Relaxed structures: AlP/GaAs on Al0.9375Ga0.0625P(110)

Each layer is strained to the substrate's lattice, and an alloy is one quasirandom cell.

Bulk GaAs, strained in its (110) plane (GaAs), relaxed in r2SCAN+rVV10:
{"group": "Imm2", "cell": {"a": 3.862, "b": 4.081, "c": 5.462}, "sites": [["As", "2b", 0, 0.5, 0.2456], ["Ga", "2a", 0, 0, 0.0044]]}

A superlattice of the two layers (8 Al, 8 As, 8 Ga and 8 P atoms), relaxed in r2SCAN:
32
Lattice="3.8622 0 0 0 5.462 0 0 0 31.7759" pbc="T T T"
P 1.931 4.083 0.975
Al 0 5.427 0.994
P 0 1.347 2.908
Al 1.931 2.707 2.896
P 1.931 4.077 4.827
Al 0 5.442 4.835
P 0 1.346 6.765
Al 1.931 2.712 6.76
P 1.931 4.078 8.69
Al 0 5.443 8.696
P 0 1.346 10.628
Al 1.931 2.711 10.62
P 1.931 4.079 12.547
Al 0 5.438 12.559
P 0 1.353 14.479
Al 1.931 2.697 14.46
Ga 0 0.053 16.448
As 1.931 4.083 16.464
As 0 1.362 18.5
Ga 1.931 2.782 18.514
Ga 0 0.046 20.545
As 1.931 4.094 20.555
As 0 1.361 22.589
Ga 1.931 2.775 22.595
Ga 0 0.044 24.632
As 1.931 4.092 24.638
As 0 1.362 26.672
Ga 1.931 2.776 26.682
Ga 0 0.05 28.715
As 1.931 4.092 28.728
As 0 1.351 30.765
Ga 1.931 2.784 30.781
